Relaxed surfaces of VS2Cl2 (P-1)

Miller indices refer to the conventional cell with roughly a = 6.2 Å, b = 6.2 Å, c = 7.2 Å, alpha = 116.4°, beta = 87.1°, gamma = 121.0°. A slab's termination, or an adsorbate's site, needn't be the most stable one. Unless it was free, the lattice is the bulk crystal's, which may come from another functional.

A (001) slab (16 Cl, 16 S and 8 V atoms), relaxed in r2SCAN+D4:
40
Lattice="6.15 0 0 0.0027 11.0761 0 0 0 24.5257" pbc="T T F"
S 5.918 1.986 7.272
S 2.844 7.524 7.272
Cl 3.915 4.334 7.742
Cl 0.842 5.182 7.744
Cl 0.841 9.872 7.742
Cl 3.919 10.72 7.744
S 1.389 1.989 8.406
S 4.466 7.527 8.406
V 5.841 3.533 9.146
V 2.768 9.071 9.146
V 5.844 0.444 9.15
V 2.77 5.982 9.15
S 4.148 1.988 9.901
S 1.074 7.526 9.901
Cl 1.62 4.334 10.556
Cl 4.705 5.184 10.552
Cl 4.696 9.872 10.556
Cl 1.631 10.722 10.552
S 5.775 1.994 11.026
S 2.701 7.532 11.026
S 3.451 3.544 13.499
S 0.378 9.082 13.499
Cl 4.522 0.354 13.974
Cl 1.457 1.204 13.97
Cl 1.448 5.892 13.974
Cl 4.533 6.742 13.97
S 5.079 3.55 14.624
S 2.005 9.088 14.624
V 3.385 2.005 15.38
V 3.382 5.094 15.375
V 0.312 7.543 15.38
V 0.309 10.632 15.375
S 1.687 3.549 16.12
S 4.763 9.087 16.12
Cl 2.234 0.356 16.782
Cl 5.311 1.204 16.784
Cl 5.31 5.894 16.782
Cl 2.238 6.742 16.784
S 3.308 3.552 17.254
S 0.235 9.09 17.254

A (01-1) slab (24 Cl, 24 S and 12 V atoms), relaxed in r2SCAN+D4:
60
Lattice="7.407 0 0 -1.9283 11.4246 0 0 0 30.3242" pbc="T T F"
Cl 4.773 4.285 7.535
Cl 0.105 9.997 7.535
S 4.071 0.725 8.539
S -0.596 6.438 8.539
S 0.579 5.065 9.372
S 3.318 10.777 9.372
V 5.662 4.558 9.56
V 0.994 10.271 9.56
Cl 6.488 2.384 10.08
Cl 1.82 8.096 10.08
Cl 3.599 3.372 10.321
Cl -1.069 9.085 10.322
S 2.055 0.692 10.834
S 4.794 6.404 10.834
V 4.464 1.112 10.883
V -0.203 6.825 10.883
S 5.873 5.121 11.911
S 1.206 10.833 11.911
Cl 6.229 0.004 12.267
Cl 1.562 5.716 12.267
Cl 4.324 2.198 13.096
Cl -0.343 7.91 13.096
S -0.01 2.851 13.501
S 2.729 8.563 13.501
S 1.077 1.45 14.379
S 3.817 7.163 14.379
V 6.086 1.077 14.474
V 1.418 6.789 14.474
Cl 2.331 4.537 15.116
Cl 5.07 10.249 15.116
Cl -0.54 5.506 15.209
Cl 2.199 11.218 15.209
S 5.381 2.88 15.946
V 0.373 3.254 15.851
S 0.714 8.592 15.945
V 3.112 8.966 15.851
S 6.469 1.479 16.824
S 1.801 7.192 16.824
Cl 2.134 2.133 17.228
Cl 4.874 7.845 17.228
Cl 0.229 4.327 18.058
Cl 2.969 10.039 18.058
S 3.325 4.922 18.413
S -1.343 10.634 18.413
V 1.994 3.218 19.441
V 4.734 8.93 19.441
S 4.404 3.638 19.49
S -0.264 9.351 19.49
Cl 2.86 0.958 20.003
Cl 5.599 6.67 20.003
Cl -0.029 1.947 20.245
Cl 2.71 7.659 20.245
V 3.536 5.484 20.764
V -1.131 11.196 20.764
S 1.212 4.978 20.952
S 3.951 10.69 20.952
S 2.387 3.605 21.785
S 5.126 9.318 21.785
Cl 1.686 0.045 22.789
Cl 4.425 5.758 22.79
